Relaxed structures: R-3m KErS2(10-14) on F-43m ZnSe(110)

2 cells of KErS2(10-14) on 3 of ZnSe(110), with [1-210] along [1-10]; the film is strained by +0.3% and −1.5% in the plane and +0.6% along its normal. The learned potential PET-MAD placed the film on the substrate, for up to three pairs of terminations. DFT then relaxed up to 6 Å on each side of the interface, with the rest of the substrate held and the rest of the film rigid, and the same atoms of each slab alone.

The interface (14 Er, 14 K, 28 S, 30 Se and 30 Zn atoms), relaxed in r2SCAN+rVV10:
116
Lattice="3.9914 0 0 0 16.9341 0 0 0 51.84" pbc="T T F"
Se 3.988 4.356 6.521
Se 3.988 10.001 6.521
Se 3.988 15.646 6.521
Zn 1.991 3.236 7.154
Zn 1.991 8.88 7.154
Zn 1.991 14.525 7.154
Zn 0.001 5.633 8.59
Zn 0.001 11.277 8.59
Zn 0.001 16.922 8.59
Se 1.995 1.408 8.691
Se 1.995 7.052 8.691
Se 1.995 12.697 8.691
Se 0.001 4.252 10.646
Se 0.001 9.897 10.646
Se 0.001 15.541 10.646
Zn 1.997 2.833 10.69
Zn 1.997 8.478 10.69
Zn 1.997 14.122 10.69
Zn 0 0 12.659
Se 1.996 1.411 12.659
Zn 0 5.645 12.659
Se 1.996 7.056 12.659
Zn 0 11.289 12.659
Se 1.996 12.701 12.659
Zn 1.996 2.822 14.655
Se 0 4.234 14.655
Zn 1.996 8.467 14.655
Se 0 9.878 14.655
Zn 1.996 14.112 14.655
Se 0 15.523 14.655
Zn 0 0 16.651
Se 1.996 1.411 16.651
Zn 0 5.645 16.651
Se 1.996 7.056 16.651
Zn 0 11.289 16.651
Se 1.996 12.701 16.651
Zn 1.996 2.822 18.646
Se 0 4.234 18.646
Zn 1.996 8.467 18.646
Se 0 9.878 18.646
Zn 1.996 14.112 18.646
Se 0 15.523 18.646
Zn 0.002 11.379 20.517
Se 1.999 6.929 20.586
Se 1.998 12.722 20.586
Zn 0 0.059 20.658
Se 1.996 1.509 20.74
Zn 0.003 5.509 20.793
Zn 2 8.509 22.379
Se 0.004 9.858 22.383
Zn 1.998 14.125 22.576
Se 0.003 15.481 22.591
Zn 1.995 2.822 22.871
Se 3.991 4.331 23.032
Zn 0.003 11.513 24.052
Se 1.999 12.676 24.523
Se 2.002 7.571 24.565
Se 2 1.167 24.718
Zn 0.004 16.642 24.738
Zn 0.006 6.261 24.841
K 2.002 3.953 26.76
S 0.006 15.358 26.752
S 0.006 6.316 27.241
Er 2.002 0.148 27.45
Er 2.002 8.233 27.428
S 0.007 10.076 27.546
K 2.004 12.697 27.512
S 0.006 1.903 27.784
S 2.002 8.254 30.116
S 2.002 16.737 30.113
K 0.007 5.802 30.3
Er 0.007 10.091 30.314
K 0.007 14.4 30.35
Er 0.007 1.698 30.394
S 2.003 11.957 30.538
S 2.002 3.497 30.609
S 0.007 1.556 33.07
S 0.007 10.023 33.07
Er 2.002 3.451 33.281
K 2.002 7.685 33.281
Er 2.002 11.918 33.281
K 2.002 16.152 33.281
S 0.005 5.349 33.494
S 0.005 13.816 33.494
S 2.003 3.37 35.999
S 2.003 11.837 35.999
K 0.007 1.032 36.21
Er 0.006 5.266 36.21
K 0.007 9.499 36.21
Er 0.006 13.733 36.21
S 2.001 7.163 36.424
S 2.001 15.63 36.424
S 0.007 5.184 38.929
S 0.007 13.651 38.929
K 2.002 2.846 39.14
Er 2.002 7.08 39.14
K 2.002 11.314 39.14
Er 2.002 15.547 39.14
S 0.005 0.51 39.354
S 0.005 8.977 39.354
S 2.003 7.061 41.921
S 2.003 15.528 41.921
Er 0.006 0.435 42.119
K 0.009 4.726 42.12
Er 0.006 8.902 42.119
K 0.009 13.193 42.12
S 2.001 2.339 42.204
S 2.001 10.806 42.204
S 0.009 0.533 44.873
Er 2.001 2.442 44.85
S 0.009 9.001 44.873
Er 2.001 10.909 44.85
S 0.008 4.171 45.247
K 2.007 6.587 45.248
S 0.008 12.639 45.247
K 2.007 15.054 45.248

The strained slab of R-3m KErS2(10-14) alone (14 Er, 14 K and 28 S atoms), relaxed in r2SCAN+rVV10:
56
Lattice="3.9914 0 0 0 16.9341 0 0 0 32" pbc="T T F"
K 2.006 4.055 7.001
S 0.01 6.513 7.027
K 2.005 12.521 7.002
S 0.009 14.98 7.027
S 0.009 1.627 7.412
Er 2.005 8.217 7.444
S 0.009 10.094 7.412
Er 2.005 16.684 7.444
S 2.005 8.308 10.039
S 2.005 16.775 10.039
Er 0.009 1.718 10.139
K 0.008 5.892 10.133
Er 0.009 10.185 10.14
K 0.01 14.36 10.134
S 2.005 3.533 10.335
S 2.005 12 10.335
S 0.009 1.621 12.865
S 0.009 10.089 12.865
Er 2.005 3.517 13.076
K 2.005 7.751 13.076
Er 2.005 11.984 13.076
K 2.005 16.218 13.076
S 0.008 5.415 13.29
S 0.008 13.882 13.29
S 2.005 3.436 15.795
S 2.005 11.903 15.795
K 0.009 1.098 16.006
Er 0.009 5.332 16.006
K 0.009 9.565 16.006
Er 0.009 13.799 16.006
S 2.003 7.229 16.22
S 2.003 15.696 16.22
S 0.009 5.25 18.725
S 0.009 13.717 18.725
K 2.005 2.913 18.936
Er 2.005 7.146 18.936
K 2.005 11.38 18.936
Er 2.005 15.613 18.936
S 0.008 0.576 19.149
S 0.008 9.043 19.149
S 2.005 7.127 21.716
S 2.005 15.594 21.716
Er 0.008 0.501 21.914
K 0.011 4.792 21.916
Er 0.008 8.968 21.914
K 0.011 13.259 21.916
S 2.004 2.405 21.999
S 2.004 10.872 21.999
Er 2.003 2.508 24.646
Er 2.003 10.975 24.646
S 0.011 0.6 24.668
S 0.011 9.067 24.668
S 0.01 4.237 25.043
K 2.01 6.653 25.044
S 0.01 12.705 25.043
K 2.01 15.12 25.044
